Relaxed structures: P-3m1 CaZn2As2(10-11) on P21/c Ba2Bi2O5(100)

3 cells of CaZn2As2(10-11) on 2 of Ba2Bi2O5(100), with [1-10-1] along [01-1]; the film is strained by −2.1% and −3.7% in the plane and +1.7% along its normal. The learned potential PET-MAD placed the film on the substrate, for up to three pairs of terminations. DFT then relaxed up to 6 Å on each side of the interface, with the rest of the substrate held and the rest of the film rigid, and the same atoms of each slab alone.

The interface (42 As, 24 Ba, 24 Bi, 21 Ca, 60 O and 42 Zn atoms), relaxed in r2SCAN+rVV10:
213
Lattice="6.07 7.5427 0 -6.07 7.5427 0 0 0 57.6" pbc="T T F"
O -4.266 7.068 7.065
O 1.804 7.068 7.065
Bi -2.243 6.725 7.469
Bi 3.827 6.725 7.469
Bi 0.98 4.936 7.619
Bi 0.98 12.479 7.619
O -3.241 5.273 8.733
O 2.829 5.273 8.733
O 0.858 3.203 8.899
O -2.185 8.211 8.886
O 3.885 8.211 8.886
O 0.858 10.745 8.899
O -0.323 5.824 8.982
O -0.323 13.366 8.982
Ba -4.974 8.241 9.256
Ba 1.096 8.241 9.256
Ba -1.819 3.17 9.392
Ba -1.819 10.713 9.392
Ba 1.201 4.37 11.242
Ba -1.821 6.971 11.207
Ba 4.249 6.971 11.207
Ba 1.201 11.913 11.242
O -0.337 1.786 11.622
O -4.649 6.91 11.612
O 1.421 6.91 11.612
O -0.337 9.328 11.622
O -1.671 4.449 11.667
O -3.357 9.577 11.66
O 2.713 9.577 11.66
O -1.671 11.992 11.667
Bi -1.521 2.849 12.975
Bi -4.556 8.466 12.975
Bi 1.514 8.466 12.975
Bi -1.521 10.391 12.975
O 0.333 3.771 13.891
O -2.702 7.543 13.891
O 3.368 7.543 13.891
O 0.333 11.314 13.891
Bi 2.187 4.694 14.808
Bi -0.849 6.62 14.808
Bi 5.222 6.62 14.808
Bi 2.187 12.237 14.808
O 2.303 3.107 16.131
O -2.051 5.541 16.149
O 4.019 5.541 16.149
O 0.984 5.773 16.149
O -0.732 8.207 16.131
O 5.338 8.207 16.131
O 2.303 10.649 16.131
O 0.984 13.316 16.149
Ba -0.539 3.19 16.536
Ba -3.574 8.124 16.536
Ba 2.496 8.124 16.536
Ba -0.539 10.732 16.536
Ba 2.555 4.353 18.461
Ba -0.48 6.961 18.461
Ba 5.59 6.961 18.461
Ba 2.555 11.896 18.461
O 1.033 1.77 18.848
O 1.033 9.313 18.848
O -2.002 9.544 18.848
O 4.068 9.544 18.848
O -0.287 4.436 18.866
O -3.321 6.878 18.866
O 2.749 6.878 18.866
O -0.287 11.979 18.866
Bi -0.17 2.849 20.189
Bi -3.205 8.466 20.189
Bi 2.865 8.466 20.189
Bi -0.17 10.391 20.189
O 1.684 3.771 21.105
O -1.351 7.543 21.105
O 4.719 7.543 21.105
O 1.684 11.314 21.105
Bi -2.532 4.694 22.022
Bi 3.538 4.694 22.022
Bi 0.503 6.62 22.022
Bi 0.503 14.163 22.022
O -3.746 5.803 23.309
O 2.336 5.8 23.335
O 0.677 8.212 23.312
O -0.7 13.078 23.335
O -2.411 3.157 23.404
O -0.683 5.574 23.385
O -5.46 8.204 23.371
O -2.468 10.675 23.367
Ba -2.23 8.13 23.738
Ba 3.814 8.136 23.707
Ba 0.808 10.731 23.726
Ba 0.789 3.219 23.79
Ba 0.784 6.949 25.602
Ba -5.27 6.994 25.714
Ba -2.069 12.038 25.663
Ba -2.229 4.409 25.841
O -0.753 9.453 25.868
O 4.213 7.035 26.026
O 1.065 12.011 25.995
O 1.302 4.467 26.069
O -2.001 6.896 26.058
O 2.208 9.189 26.103
O -0.655 2.172 26.349
O -3.842 9.125 26.333
Bi -2.002 8.598 27.346
Bi 3.916 8.668 27.395
Bi 0.963 10.481 27.378
Bi 1.318 3.069 27.572
O -2.569 10.899 27.961
O 2.926 10.857 28.144
Ca -1.763 11.264 30
As 0.42 13.265 29.981
Zn -3.661 7.02 30.052
Zn 0.425 7.164 30.078
As -1.557 5.872 30.187
As 2.398 5.864 30.189
Zn 4.503 7.008 30.154
Ca 2.606 11.294 30.3
Ca 0.404 3.833 30.775
As -3.671 9.261 30.827
As 0.409 9.408 30.793
As 4.531 9.27 30.894
Zn 0.439 0.586 31.734
Zn -1.59 8.218 31.675
Zn 2.423 8.223 31.679
Zn 0.415 12.999 32.616
Zn -1.615 5.547 32.739
Zn 2.457 5.539 32.741
As -1.606 11.878 33.472
As 2.446 11.877 33.479
As 0.42 4.335 33.557
Ca -1.611 2.252 33.846
Ca -3.611 9.801 33.826
Ca 0.414 9.834 33.807
As -5.644 7.672 34.102
As -1.595 7.721 34.094
As 2.43 7.723 34.096
Zn -3.627 6.511 34.809
Zn 0.42 6.511 34.809
Zn 4.466 6.511 34.809
Zn 0.423 3.94 36.028
Zn -1.6 11.483 36.028
Zn 2.447 11.483 36.028
As -1.6 2.727 36.77
As -3.623 10.27 36.77
As 0.424 10.27 36.77
Ca 0.422 0.666 37.036
Ca -1.601 8.209 37.036
Ca 2.445 8.209 37.036
As -3.625 6.147 37.306
As 0.421 6.147 37.306
As 4.468 6.147 37.306
Zn -1.604 4.934 38.045
Zn 2.443 4.934 38.045
Zn 0.42 12.477 38.045
Zn -1.6 2.363 39.264
Zn -3.623 9.906 39.264
Zn 0.423 9.906 39.264
As 0.424 1.15 40.006
As -1.6 8.693 40.006
As 2.447 8.693 40.006
Ca -3.625 6.632 40.273
Ca 0.422 6.632 40.273
Ca 4.469 6.632 40.273
As -1.602 4.57 40.542
As 2.445 4.57 40.542
As 0.421 12.113 40.542
Zn 0.42 3.357 41.282
Zn -1.603 10.9 41.282
Zn 2.443 10.9 41.282
Zn 0.423 0.786 42.501
Zn -1.6 8.329 42.501
Zn 2.447 8.329 42.501
As -3.623 7.116 43.243
As 0.424 7.116 43.243
As 4.47 7.116 43.243
Ca -1.601 5.055 43.509
Ca 2.445 5.055 43.509
Ca 0.422 12.598 43.509
As 0.421 2.993 43.779
As -1.602 10.536 43.779
As 2.445 10.536 43.779
Zn -3.627 9.323 44.518
Zn 0.42 9.323 44.518
Zn 4.467 9.323 44.518
Zn -3.623 6.752 45.738
Zn 0.423 6.752 45.738
Zn 4.47 6.752 45.738
As -1.601 5.546 46.427
As 2.445 5.546 46.427
As 0.422 13.089 46.427
Ca 0.42 3.473 46.736
Ca -1.603 11.016 46.736
Ca 2.443 11.016 46.736
As -3.626 8.942 47.022
As 0.421 8.942 47.022
As 4.467 8.942 47.022
Zn -5.649 7.722 47.793
Zn -1.602 7.722 47.793
Zn 2.445 7.722 47.793
Zn -1.603 5.083 48.855
Zn 2.444 5.083 48.855
Zn 0.421 12.625 48.855
As 0.419 3.932 49.747
As -1.604 11.475 49.747
As 2.442 11.475 49.747
Ca -3.629 9.455 49.942
Ca 0.418 9.455 49.942
Ca 4.465 9.455 49.942
As -5.65 7.421 50.329
As -1.604 7.421 50.329
As 2.443 7.421 50.329
Zn -3.626 6.17 50.493
Zn 0.42 6.17 50.493
Zn 4.467 6.17 50.493

The strained slab of P-3m1 CaZn2As2(10-11) alone (42 As, 21 Ca and 42 Zn atoms), relaxed in r2SCAN+rVV10:
105
Lattice="6.07 7.5427 0 -6.07 7.5427 0 0 0 33.6" pbc="T T F"
Zn -3.629 7.096 6.583
Zn 0.417 7.096 6.583
Zn 4.464 7.096 6.583
As -1.606 5.839 6.723
As 2.441 5.839 6.723
As 0.417 13.382 6.723
Ca 0.418 3.827 7.148
Ca -1.606 11.37 7.148
Ca 2.441 11.369 7.148
As -3.629 9.344 7.311
As 0.417 9.344 7.311
As 4.464 9.344 7.311
Zn 0.417 0.655 8.188
Zn -1.606 8.198 8.188
Zn 2.441 8.198 8.188
Zn -1.605 5.548 9.258
Zn 2.442 5.548 9.258
Zn 0.418 13.091 9.258
As 0.419 4.34 10.053
As -1.605 11.882 10.053
As 2.442 11.882 10.053
Ca -1.605 2.263 10.334
Ca -3.628 9.806 10.334
Ca 0.419 9.806 10.334
As -5.652 7.723 10.62
As -1.605 7.723 10.62
As 2.442 7.723 10.62
Zn -3.629 6.526 11.335
Zn 0.418 6.527 11.335
Zn 4.465 6.527 11.335
Zn 0.421 3.956 12.554
Zn -1.602 11.499 12.554
Zn 2.445 11.499 12.554
As -1.601 2.743 13.296
As -3.625 10.286 13.296
As 0.422 10.286 13.296
Ca 0.42 0.682 13.562
Ca -1.603 8.225 13.562
Ca 2.443 8.225 13.562
As -3.627 6.163 13.832
As 0.419 6.163 13.832
As 4.466 6.163 13.832
Zn -1.605 4.949 14.572
Zn 2.441 4.949 14.572
Zn 0.418 12.492 14.572
Zn -1.602 2.379 15.791
Zn -3.625 9.922 15.791
Zn 0.421 9.922 15.791
As 0.422 1.166 16.533
As -1.602 8.709 16.533
As 2.445 8.709 16.533
Ca -3.627 6.648 16.799
Ca 0.42 6.648 16.799
Ca 4.467 6.648 16.799
As -1.604 4.586 17.068
As 2.443 4.586 17.068
As 0.42 12.128 17.068
Zn 0.418 3.373 17.808
Zn -1.605 10.915 17.808
Zn 2.441 10.915 17.808
Zn 0.421 0.802 19.027
Zn -1.602 8.345 19.027
Zn 2.445 8.345 19.027
As -3.625 7.132 19.769
As 0.422 7.132 19.769
As 4.468 7.132 19.769
Ca -1.603 5.071 20.036
Ca 2.443 5.071 20.036
Ca 0.42 12.614 20.036
As 0.42 3.009 20.305
As -1.604 10.551 20.305
As 2.443 10.552 20.305
Zn -3.629 9.338 21.045
Zn 0.418 9.338 21.045
Zn 4.465 9.338 21.045
Zn -3.625 6.768 22.264
Zn 0.421 6.768 22.264
Zn 4.468 6.768 22.264
As -1.603 5.561 22.953
As 2.443 5.561 22.953
As 0.42 13.104 22.953
Ca 0.418 3.489 23.262
Ca -1.605 11.031 23.262
Ca 2.442 11.031 23.262
As -3.628 8.958 23.548
As 0.419 8.958 23.548
As 4.465 8.958 23.548
Zn -5.651 7.738 24.32
Zn -1.604 7.738 24.32
Zn 2.443 7.738 24.32
Zn -1.605 5.098 25.381
Zn 2.442 5.098 25.381
Zn 0.419 12.641 25.381
As 0.417 3.947 26.273
As -1.606 11.49 26.273
As 2.44 11.49 26.273
Ca -3.63 9.47 26.468
Ca 0.416 9.47 26.468
Ca 4.463 9.47 26.468
As -5.652 7.437 26.855
As -1.606 7.437 26.855
As 2.441 7.437 26.855
Zn -3.628 6.186 27.02
Zn 0.419 6.186 27.02
Zn 4.465 6.186 27.02
